Relaxed structures from a DFT study of an O vacancy near the interface of amorphous HfO2 on amorphous InGaZn4O7

They can include metastable forms and reference structures, such as a clean host or a free molecule. Learned potentials proposed many of the starting structures, and made any amorphous part.

A reaction's end (Ga11H2Hf40In11O156Zn44, charge +2), relaxed in r2SCAN:
264
Lattice="11 0 0 0 11 0 0 0 26.5684" pbc="T T T"
O 4.399 8.63 0.114
O 10.965 7.124 0.545
O 2.973 6.474 0.637
In 1.501 2.521 0.85
O 6.781 8.974 0.907
O 9.734 9.497 0.883
Zn 0.173 10.79 1.045
Zn 7.337 7.116 1.097
O 6.191 5.549 1.312
Zn 5.91 1.815 1.431
Zn 2.868 8.368 1.411
O 1.321 4.483 1.474
O 1.875 9.966 1.481
O 5.201 10.996 1.498
In 7.999 10.52 1.562
Zn 4.427 5.987 1.946
O 10.877 1.572 2.016
Zn 3.354 0.061 2.113
Zn 10.185 7.921 2.173
O 7.799 1.444 2.296
O 2.646 1.845 2.47
Zn 5.541 9.175 2.494
O 5.396 3.257 2.584
O 8.916 4.111 2.647
Zn 6.938 4.358 2.687
Ga 9.311 2.346 2.754
O 8.441 7.231 2.769
O 4.262 7.8 2.829
Zn 1.489 5.166 3.229
O 3.464 5.424 3.618
O 0.128 6.5 3.644
O 7.087 9.949 3.576
Zn 0.995 1.794 3.707
In 3.741 3.198 3.745
O 10.258 9.156 3.943
O 4.058 10.536 3.947
In 9.072 5.671 4.093
Zn 5.841 0.23 4.389
O 1.721 3.491 4.429
Zn 8.192 8.596 4.366
O 9.94 1.836 4.502
Ga 3.693 7.082 4.527
O 7.126 4.832 4.626
O 2.227 8.329 4.63
Zn 10.075 10.913 4.73
Ga 0.43 7.938 4.763
O 5.044 2.025 5.029
O 1.306 0.283 5.086
Ga 2.79 10.041 5.117
Zn 6.376 3.325 5.469
O 8.275 7.168 5.657
O 5.074 7.373 5.698
O 10.041 4.902 5.843
Zn 1.032 4.599 5.914
Zn 9.547 3.011 6.091
Zn 6.535 6.111 6.07
O 8.945 10.423 6.239
O 2.333 5.976 6.32
O 6.088 10.842 6.407
Ga 1.189 1.31 6.643
O 0.079 7.862 6.565
Zn 5.417 8.986 6.708
Zn 4.684 1.242 6.756
O 7.787 2.39 6.801
O 3.472 9.666 6.809
O 0.413 2.926 6.936
O 5.392 4.492 6.867
Ga 7.713 0.501 7.05
In 9.473 6.489 7.273
Zn 10.264 9.491 7.336
O 2.858 1.202 7.427
Zn 3.716 5.199 7.455
Zn 1.927 7.411 7.581
O 0.206 0.18 7.743
O 7.657 5.518 8.001
O 6.392 8.299 8.332
In 6.606 3.622 8.406
Ga 2.742 10.451 8.392
O 5.264 1.989 8.478
Zn 0.648 3.879 8.701
O 10.778 5.623 8.708
O 1.687 8.942 8.74
O 2.601 4.097 8.846
O 9.595 8.345 8.849
O 7.681 0.21 8.925
O 3.552 6.767 8.859
Zn 3.325 2.324 9.138
Ga 0.241 0.881 9.45
Zn 4.58 8.314 9.391
Zn 5.755 0.497 9.597
In 6.628 6.381 9.599
In 7.842 9.2 9.61
O 4.261 10.222 9.554
O 2.021 0.594 9.822
O 10.702 2.555 9.781
O 5.382 4.739 10.098
In 0.3 9.025 10.238
O 7.488 3.189 10.318
Ga 10.222 6.047 10.379
O 10.158 10.765 10.441
In 3.375 5.351 10.454
Zn 8.214 1.42 10.586
O 5.853 7.852 10.833
O 8.401 6.321 10.852
O 3.911 2.081 10.989
O 0.337 7.234 11.232
O 6.48 0.806 11.393
Zn 5.695 2.863 11.387
In 3.416 10.972 11.487
Zn 8.332 4.399 11.554
O 10.323 4.603 11.585
Zn 10.853 2.721 11.69
O 8.17 9.284 11.682
O 1.672 9.723 11.898
O 2.168 4.519 11.972
O 3.612 6.726 12.2
Zn 2.03 7.884 12.277
Zn 9.486 10.694 12.267
O 9.154 1.683 12.403
Zn 2.649 2.644 12.355
Zn 8.198 7.481 12.534
O 4.722 9.634 12.544
Ga 5.067 7.807 12.564
Zn 6.589 10.291 12.581
O 0.939 1.792 12.974
Zn 0.172 5.57 13.035
O 5.337 3.499 13.231
O 3.701 0.911 13.439
O 6.476 6.931 13.411
O 8.09 4.199 13.465
Zn 2.916 5.269 13.619
Zn 1.129 10.819 13.652
O 9.54 6.719 13.805
O 1.371 6.947 13.839
H 6.695 1.67 13.925
Zn 6.328 4.989 13.922
O 10.217 9.936 13.86
Ga 9.017 2.711 13.988
O 7.135 9.568 14.307
O 2.744 3.25 14.356
Zn 10.796 8.116 14.402
O 10.569 4.084 14.461
Zn 4.12 10.237 14.525
H 6.787 1.329 14.603
Hf 4.505 2.354 14.709
O 4.521 8.18 14.738
O 2.2 9.581 14.776
Hf 0.925 2.585 15.033
O 9.719 1.664 15.308
Hf 9.128 5.38 15.36
Hf 8.78 10.219 15.385
O 1.214 0.747 15.529
O 3.044 5.73 15.489
Hf 2.611 7.706 15.519
Hf 6.458 7.845 15.529
O 7.161 5.859 15.59
O 4.812 0.707 15.952
O 8.197 3.716 16.129
O 4.959 3.792 16.087
O 8.518 8.277 16.062
O 0.672 7.908 16.199
O 7.597 0.555 16.354
O 10.295 9.967 16.637
O 1.699 3.318 16.762
Hf 1.357 10.274 16.917
O 5.359 6.651 17.014
O 5.94 9.157 17.004
O 9.796 6.007 17.096
Hf 3.287 4.65 17.192
O 2.939 8.859 17.2
Hf 8.744 2.078 17.286
Hf 6.553 4.737 17.393
Hf 10.162 7.991 17.548
Hf 5.881 0.133 17.597
O 1.956 0.736 18.09
O 10.203 3.511 18.113
Hf 4.501 7.986 18.22
O 10.223 1.018 18.267
O 7.254 2.983 18.324
O 2.942 6.318 18.305
Hf 0.888 2.329 18.542
O 4.861 4.366 18.518
O 7.666 5.85 18.693
O 0.393 9.368 18.692
O 7.597 0.461 18.833
O 8.744 8.726 18.878
O 4.772 9.969 18.928
O 2.306 3.874 19.147
O 5.13 1.562 19.177
Hf 9.537 5.137 19.197
O 0.184 6.774 19.208
Hf 9.382 10.638 19.572
O 5.636 7.474 19.838
Hf 4.192 3.296 20.099
Hf 1.793 5.721 20.091
Hf 7.206 2.062 20.306
Hf 7.665 7.76 20.3
O 8.621 3.699 20.421
Hf 4.384 0.048 20.53
O 0.626 2.061 20.533
Hf 1.128 8.895 20.467
O 2.735 7.604 20.626
O 2.419 10.411 20.583
O 8.98 1.179 20.806
O 10.926 4.708 20.753
O 8.957 6.45 20.927
O 5.894 3.472 21.106
O 10.878 10.427 21.064
O 3.354 1.741 21.166
O 3.521 5 21.19
O 8.357 9.568 21.245
O 6.202 0.553 21.376
Hf 9.993 2.787 21.596
Hf 4.694 7.433 21.689
Hf 1.597 0.818 21.872
O 4.715 9.505 21.862
O 10.957 8.01 22.043
O 6.715 8.041 22.159
O 1.393 5.954 22.309
Hf 10.187 5.938 22.483
O 5.742 5.928 22.623
O 7.846 2.568 22.662
Hf 6.588 10.09 22.715
O 1.698 3.208 22.922
Hf 9.908 9.908 22.869
O 10.833 1.183 22.966
Hf 6.539 4.113 22.979
O 1.603 9.734 22.979
Hf 2.905 4.653 23.135
O 10.287 3.983 23.225
O 8.262 5.522 23.43
O 3.57 7.347 23.362
Hf 1.532 7.715 23.47
O 8.291 10.925 23.535
O 4.611 3.514 23.622
O 2.412 0.989 23.779
O 8.849 8.299 23.773
Hf 7.113 7.119 24.096
O 5.728 0.62 24.202
Hf 0.511 2.492 24.519
O 10.945 6.742 24.466
O 6.057 8.922 24.489
Hf 7.754 1.534 24.652
O 2.439 5.71 24.825
O 10.781 9.711 24.752
Hf 4.075 1.908 24.855
Zn 9.129 4.18 24.921
O 7.186 3.607 24.967
Hf 1.854 10.448 24.999
O 9.536 2.118 25.127
O 5.609 6.133 25.241
O 2.14 8.431 25.285
Hf 3.918 7.173 25.457
O 2.393 2.949 25.563
Hf 9.857 8.12 25.647
O 3.671 0.054 25.778
O 10.973 4.132 25.751
O 8.194 7.025 25.902
O 0.833 0.902 26.046
Hf 5.565 10.2 26.057
O 7.302 0.386 26.288
Zn 5.919 4.42 26.265
O 5.126 2.62 26.376
Hf 1.105 5.65 26.41

A reaction's end (Ga11H2Hf40In11O156Zn44, charge +2), relaxed in r2SCAN:
264
Lattice="11 0 0 0 11 0 0 0 26.5684" pbc="T T T"
O 4.398 8.624 0.127
O 10.957 7.12 0.547
O 2.967 6.47 0.646
In 1.492 2.511 0.856
O 6.785 8.97 0.896
O 9.722 9.496 0.87
Zn 0.155 10.79 1.045
Zn 7.344 7.108 1.102
O 6.182 5.549 1.306
Zn 5.901 1.797 1.436
Zn 2.862 8.364 1.427
O 1.876 9.971 1.418
O 1.305 4.475 1.474
O 5.179 10.979 1.528
In 7.992 10.514 1.576
O 10.867 1.567 2.013
Zn 4.425 5.988 1.955
Zn 3.33 0.043 2.152
Zn 10.171 7.92 2.175
O 7.795 1.439 2.305
O 2.633 1.84 2.481
Zn 5.549 9.132 2.48
O 5.394 3.246 2.587
O 8.91 4.112 2.644
Zn 6.936 4.353 2.668
Ga 9.305 2.348 2.754
O 8.427 7.24 2.773
O 4.25 7.793 2.844
Zn 1.474 5.162 3.225
O 3.452 5.414 3.611
O 7.055 9.939 3.568
Zn 0.984 1.816 3.714
In 3.732 3.199 3.741
O 0.109 6.483 3.654
O 10.26 9.146 3.908
O 3.983 10.54 4.007
In 9.055 5.679 4.096
Zn 5.782 0.2 4.366
O 1.717 3.505 4.435
Zn 8.2 8.642 4.412
O 9.953 1.846 4.494
Ga 3.647 7.06 4.546
O 7.107 4.843 4.604
O 2.19 8.319 4.563
Zn 10.124 10.912 4.7
Ga 0.403 7.927 4.769
O 5.022 2.02 5.026
O 1.269 0.265 5.079
Ga 2.731 9.998 5.167
Zn 6.366 3.32 5.417
O 8.26 7.168 5.658
O 5.038 7.352 5.708
O 10.035 4.915 5.85
Zn 1.029 4.648 5.907
Zn 6.521 6.108 6.046
Zn 9.551 3.019 6.076
O 8.899 10.377 6.11
O 2.33 6.048 6.306
O 5.992 10.791 6.375
Ga 1.187 1.296 6.634
O 0.078 7.91 6.577
O 7.76 2.369 6.719
Zn 5.354 8.942 6.749
Zn 4.67 1.256 6.758
O 5.376 4.481 6.849
Ga 7.665 0.452 6.932
O 0.439 2.928 6.905
O 3.261 9.444 6.893
In 9.462 6.526 7.286
O 2.854 1.089 7.413
Zn 3.716 5.252 7.407
Zn 10.153 9.511 7.356
Zn 1.978 7.61 7.556
O 0.175 0.181 7.717
O 7.658 5.474 7.987
In 6.627 3.586 8.342
O 6.344 8.3 8.37
O 5.25 1.976 8.491
Ga 2.643 10.402 8.47
O 7.678 0.194 8.748
Zn 0.68 3.861 8.658
O 10.721 5.553 8.694
O 2.635 4.091 8.831
O 3.556 6.852 8.829
O 9.404 8.34 8.782
O 1.508 8.982 8.934
Zn 3.331 2.302 9.164
Ga 0.236 0.869 9.424
Zn 4.626 8.343 9.461
Zn 5.782 0.502 9.621
In 6.693 6.42 9.569
O 4.207 10.231 9.592
O 10.688 2.564 9.737
O 2.029 0.725 9.844
In 7.698 9.288 9.825
O 5.379 4.817 10.06
O 7.406 3.003 10.316
In 10.916 8.912 10.327
Zn 8.347 1.28 10.409
In 3.338 5.457 10.38
Ga 10.204 5.902 10.378
O 10.058 10.87 10.39
O 8.378 6.089 10.874
O 6.037 7.937 10.893
O 4.081 2.022 11.015
O 6.958 10.971 11.143
O 0.401 7.063 11.187
Zn 5.607 3.233 11.274
Zn 8.379 4.191 11.488
O 8.905 8.81 11.543
In 3.318 10.95 11.503
Zn 10.91 2.635 11.643
O 10.347 4.512 11.659
O 2.292 4.535 11.931
O 1.558 9.78 11.932
O 3.657 6.865 12.112
Zn 2.029 7.956 12.177
Zn 2.765 2.671 12.332
Zn 9.345 10.594 12.263
O 9.22 1.616 12.359
Zn 8.191 7.311 12.565
Ga 5.128 7.922 12.586
O 4.701 9.725 12.584
O 1.041 1.836 12.946
Zn 0.161 5.716 12.942
Zn 6.36 10.784 12.985
O 5.573 3.589 13.205
H 7.074 3.625 13.39
O 8.041 3.95 13.436
O 3.662 0.929 13.479
Zn 2.939 5.397 13.534
O 6.411 6.911 13.498
Zn 1.039 10.853 13.666
H 6.374 1.234 13.794
O 1.401 7.02 13.782
O 9.568 6.601 13.884
O 10.21 9.957 13.872
Ga 9.157 2.543 13.965
O 2.971 3.302 14.305
O 7.216 9.516 14.254
Zn 5.888 5.153 14.373
Zn 10.742 8.134 14.407
O 10.528 3.897 14.527
Hf 4.724 2.24 14.628
Zn 4.04 10.256 14.588
O 4.511 8.272 14.779
O 2.13 9.673 14.875
Hf 1.169 2.696 14.961
O 9.469 1.438 15.338
O 3.136 5.8 15.402
Hf 8.771 10.304 15.386
O 1.15 0.882 15.544
Hf 9.195 5.301 15.482
Hf 2.579 7.758 15.523
Hf 6.522 7.898 15.556
O 7.272 5.908 15.661
O 5.133 3.929 15.903
O 4.759 0.771 16.037
O 8.518 8.326 16.125
O 8.187 3.707 16.209
O 0.641 7.799 16.169
O 7.503 0.484 16.454
O 10.342 9.96 16.57
O 1.768 3.437 16.739
Hf 1.359 10.365 16.924
O 5.359 6.622 17.01
O 5.9 9.156 17.018
Hf 3.36 4.719 17.129
O 9.82 6.021 17.192
O 2.897 8.877 17.23
Hf 8.695 2.018 17.319
Hf 6.603 4.731 17.438
Hf 10.164 8.053 17.539
Hf 5.853 0.14 17.661
O 1.992 0.822 18.069
O 10.194 3.516 18.118
Hf 4.495 7.982 18.216
O 10.221 1.016 18.258
O 2.956 6.319 18.258
O 7.253 2.982 18.388
O 4.86 4.264 18.438
Hf 0.893 2.389 18.528
O 0.362 9.463 18.665
O 7.659 5.862 18.751
O 7.597 0.478 18.895
O 8.749 8.741 18.899
O 4.77 9.937 18.97
O 5.11 1.534 19.202
O 2.316 3.882 19.157
Hf 9.523 5.125 19.242
O 0.293 6.933 19.306
Hf 9.401 10.649 19.597
O 5.64 7.468 19.832
Hf 4.174 3.261 20.088
Hf 1.821 5.722 20.102
Hf 7.668 7.761 20.308
Hf 7.214 2.054 20.375
Hf 1.095 8.821 20.407
O 0.655 2.044 20.51
O 8.638 3.709 20.456
Hf 4.366 0.017 20.561
O 2.772 7.604 20.601
O 2.408 10.367 20.561
O 10.963 4.716 20.719
O 9.014 1.189 20.834
O 8.989 6.467 20.931
O 5.874 3.48 21.097
O 10.895 10.393 21.071
O 3.347 1.719 21.186
O 3.541 5.004 21.176
O 8.362 9.572 21.264
O 6.193 0.538 21.396
Hf 10.053 2.785 21.586
Hf 4.694 7.432 21.686
Hf 1.596 0.758 21.867
O 4.707 9.495 21.898
O 10.963 8.024 22.062
O 6.716 8.038 22.16
O 1.402 5.972 22.301
Hf 10.194 5.953 22.506
O 5.739 5.927 22.622
O 7.796 2.544 22.651
Hf 6.587 10.085 22.738
O 10.841 1.194 22.943
O 1.706 3.253 22.938
Hf 9.899 9.896 22.87
Hf 6.531 4.112 22.982
O 1.645 9.748 23.008
Hf 2.928 4.684 23.135
O 10.289 3.992 23.206
O 8.262 5.521 23.426
O 3.568 7.322 23.362
Hf 1.539 7.734 23.476
O 4.613 3.514 23.628
O 8.291 10.917 23.557
O 2.375 1.01 23.795
O 8.848 8.287 23.773
Hf 7.108 7.11 24.1
O 5.728 0.608 24.207
Hf 0.534 2.486 24.511
O 10.947 6.74 24.465
O 6.056 8.913 24.502
Hf 7.746 1.533 24.66
O 10.789 9.695 24.745
O 2.442 5.701 24.838
Hf 4.069 1.91 24.858
Zn 9.137 4.168 24.914
O 7.192 3.609 24.965
Hf 1.858 10.447 25.028
O 9.54 2.116 25.095
O 5.604 6.124 25.238
O 2.144 8.423 25.295
Hf 3.914 7.168 25.469
O 2.403 2.941 25.586
O 10.98 4.125 25.738
Hf 9.853 8.117 25.653
O 3.677 0.054 25.774
O 8.193 7.015 25.902
O 0.818 0.904 26.046
Hf 5.563 10.195 26.069
O 7.288 0.397 26.306
Zn 5.917 4.414 26.264
O 5.136 2.608 26.373
Hf 1.101 5.645 26.414

A reaction's end (Ga11H2Hf40In11O156Zn44, charge +2), relaxed in r2SCAN:
264
Lattice="11 0 0 0 11 0 0 0 26.5684" pbc="T T T"
O 4.431 8.651 0.053
O 2.994 6.482 0.599
O 10.977 7.154 0.573
In 1.473 2.591 0.839
O 6.795 8.993 0.878
O 9.715 9.52 0.912
Zn 0.108 10.854 1.016
Zn 7.334 7.129 1.101
O 1.894 10.032 1.167
O 6.173 5.571 1.316
Zn 2.865 8.403 1.312
O 5.202 0.007 1.501
Zn 5.888 1.837 1.451
O 1.327 4.544 1.468
In 7.977 10.54 1.592
Zn 4.39 5.963 1.925
Zn 3.325 0.089 2.029
O 10.829 1.615 2.002
Zn 10.137 7.923 2.195
O 7.753 1.465 2.319
O 2.6 1.858 2.45
Zn 5.539 9.169 2.437
O 5.332 3.285 2.588
O 8.858 4.133 2.665
Zn 6.886 4.371 2.696
O 4.234 7.825 2.749
Ga 9.263 2.373 2.765
O 8.388 7.257 2.793
Zn 1.434 5.183 3.241
O 3.413 5.452 3.614
O 7.02 9.951 3.572
Zn 0.949 1.82 3.682
In 3.678 3.213 3.746
O 0.05 6.462 3.678
O 10.246 9.134 3.923
O 3.929 10.536 3.898
In 8.986 5.692 4.122
Zn 5.714 0.205 4.345
O 1.665 3.504 4.431
Ga 3.681 7.137 4.431
Zn 8.153 8.652 4.443
O 9.898 1.839 4.498
O 2.16 8.295 4.529
O 7.035 4.837 4.635
Zn 10.076 10.906 4.682
Ga 0.375 7.9 4.784
O 1.224 0.267 5.026
O 4.955 2.017 5.023
Ga 2.69 10.005 5.081
Zn 6.292 3.317 5.456
O 8.191 7.163 5.683
O 4.999 7.356 5.671
Zn 0.913 4.596 5.92
O 9.933 4.886 5.865
Zn 9.451 2.997 6.083
Zn 6.452 6.095 6.084
O 8.833 10.355 6.079
O 5.935 10.802 6.357
O 2.16 5.937 6.466
Ga 1.116 1.29 6.587
O 10.998 7.866 6.573
O 7.673 2.354 6.744
Zn 5.301 8.947 6.727
Zn 4.601 1.249 6.758
O 3.272 9.509 6.782
Ga 7.611 0.437 6.91
O 0.338 2.893 6.918
O 5.287 4.447 6.893
In 9.384 6.489 7.313
Zn 10.087 9.475 7.319
O 2.775 1.11 7.371
Zn 3.623 5.193 7.452
O 0.113 0.144 7.659
Zn 1.779 7.432 7.676
O 7.573 5.428 7.997
O 6.296 8.257 8.327
Ga 2.569 10.36 8.324
In 6.522 3.554 8.411
O 5.143 1.939 8.539
O 7.635 0.169 8.728
Zn 0.586 3.817 8.677
O 10.665 5.527 8.708
O 9.36 8.325 8.762
O 2.536 4.013 8.948
O 3.459 6.782 8.882
O 1.446 8.959 8.864
Zn 3.245 2.232 9.206
Ga 0.14 0.828 9.366
Zn 4.576 8.27 9.399
O 4.152 10.175 9.441
Zn 5.742 0.418 9.552
In 6.651 6.354 9.605
O 10.589 2.504 9.745
O 1.946 0.664 9.755
In 7.663 9.24 9.783
O 5.297 4.75 10.082
In 10.881 8.876 10.325
Zn 8.281 1.264 10.42
O 7.303 2.971 10.414
In 3.243 5.39 10.444
Ga 10.209 5.824 10.435
O 10.001 10.863 10.405
O 5.987 7.901 10.843
O 8.369 6.038 10.866
O 0.449 7.013 11.108
O 6.888 10.926 11.099
O 3.95 1.87 11.152
In 3.196 10.789 11.282
Zn 5.501 3.198 11.379
O 8.895 8.807 11.507
Zn 8.313 4.17 11.608
Zn 10.792 2.514 11.67
O 10.339 4.427 11.67
O 1.482 9.662 11.852
O 2.201 4.509 12.101
O 3.666 6.713 12.14
Zn 2.017 7.829 12.179
Zn 2.623 2.622 12.338
Zn 9.279 10.574 12.289
O 4.483 9.561 12.384
O 9.09 1.594 12.464
Zn 8.286 7.286 12.526
Ga 5.114 7.8 12.552
O 0.991 1.672 12.931
Zn 6.239 10.6 12.855
Zn 0.423 5.427 13.003
O 5.119 3.86 13.2
O 6.543 6.961 13.421
O 8.071 4.102 13.533
Zn 3.437 5.094 13.559
Zn 1.01 10.721 13.624
O 4.917 0.736 13.746
O 9.616 6.609 13.828
O 1.367 7.006 13.802
O 10.188 9.93 13.89
Ga 9.098 2.655 14.019
Zn 6.39 5.024 14.088
O 7.212 9.625 14.232
O 2.874 2.884 14.337
H 6.88 2.244 14.371
Zn 10.764 8.085 14.359
Zn 4.069 10.101 14.361
O 10.645 3.976 14.457
O 4.556 8.137 14.64
O 2.247 9.569 14.678
H 6.957 1.739 14.947
Hf 4.7 2.368 14.885
Hf 1.013 2.512 15.059
O 9.743 1.619 15.376
Hf 9.243 5.322 15.375
O 3.075 5.67 15.389
Hf 2.597 7.649 15.42
Hf 8.809 10.291 15.419
O 1.226 0.666 15.508
Hf 6.533 7.897 15.502
O 7.318 5.942 15.63
O 5.19 4.042 15.981
O 8.518 8.363 16.096
O 8.248 3.74 16.215
O 0.699 7.95 16.175
O 7.585 0.621 16.378
O 4.75 1.206 16.465
O 1.788 3.315 16.732
O 10.321 9.995 16.675
O 5.883 9.275 16.899
Hf 1.399 10.246 16.929
O 5.458 6.728 17.001
O 9.866 6.033 17.091
O 2.984 8.857 17.11
Hf 3.361 4.694 17.181
Hf 8.78 2.1 17.374
Hf 6.652 4.803 17.414
Hf 10.187 8.021 17.547
Hf 5.931 0.227 17.691
O 1.987 0.72 18.09
O 10.281 3.533 18.138
O 2.977 6.339 18.237
Hf 4.56 8.077 18.156
O 10.282 1.043 18.313
O 7.335 3.082 18.415
Hf 0.96 2.333 18.548
O 4.919 4.355 18.474
O 7.752 5.969 18.744
O 0.467 9.35 18.698
O 7.684 0.566 18.863
O 8.791 8.775 18.892
O 4.829 10.009 18.967
O 2.377 3.895 19.121
Hf 9.614 5.166 19.218
O 0.219 6.77 19.201
O 5.233 1.603 19.296
Hf 9.432 10.676 19.624
O 5.659 7.512 19.809
Hf 4.249 3.312 20.101
Hf 1.837 5.737 20.082
Hf 7.712 7.737 20.264
Hf 7.27 2.128 20.404
O 0.728 2.065 20.532
O 8.707 3.754 20.487
Hf 1.186 8.922 20.484
Hf 4.457 0.074 20.595
O 2.773 7.609 20.614
O 2.489 10.422 20.646
O 0.021 4.716 20.744
O 9.06 1.23 20.852
O 9.039 6.48 20.945
O 5.934 3.558 21.118
O 10.942 10.453 21.08
O 3.424 1.767 21.216
O 3.542 5.004 21.191
O 8.414 9.597 21.266
O 6.286 0.562 21.415
Hf 10.123 2.822 21.586
Hf 4.743 7.457 21.673
Hf 1.663 0.834 21.93
O 4.797 9.517 21.883
O 0.013 8.038 22.057
O 6.785 8.025 22.128
O 1.429 5.974 22.316
Hf 10.225 5.969 22.511
O 5.752 5.961 22.631
O 7.803 2.577 22.669
Hf 6.708 10.066 22.693
O 1.703 3.183 22.889
Hf 9.995 9.937 22.906
O 10.87 1.204 22.97
Hf 6.554 4.153 23.015
Hf 2.907 4.638 23.122
O 1.597 9.77 23.053
O 10.321 4.014 23.229
O 8.292 5.54 23.44
O 3.616 7.431 23.36
Hf 1.581 7.737 23.486
O 4.626 3.538 23.63
O 8.357 10.945 23.558
O 8.905 8.317 23.778
O 2.417 0.997 23.854
Hf 7.161 7.142 24.099
O 5.762 0.654 24.227
Hf 0.534 2.501 24.529
O 10.977 6.764 24.49
O 6.141 8.953 24.47
Hf 7.769 1.552 24.648
O 2.465 5.737 24.786
O 10.793 9.762 24.826
Hf 4.099 1.933 24.871
Zn 9.158 4.194 24.933
O 7.216 3.629 24.99
O 9.557 2.15 25.117
Hf 1.884 10.453 25.128
O 5.657 6.142 25.231
O 2.139 8.411 25.319
Hf 3.962 7.173 25.427
O 2.417 3.001 25.555
Hf 9.877 8.15 25.677
O 3.723 0.095 25.804
O 0.003 4.155 25.76
O 8.218 7.047 25.915
Hf 5.613 10.23 26.028
O 0.829 0.972 26.061
O 7.335 0.413 26.301
Zn 5.946 4.437 26.276
O 5.139 2.651 26.395
Hf 1.122 5.702 26.385
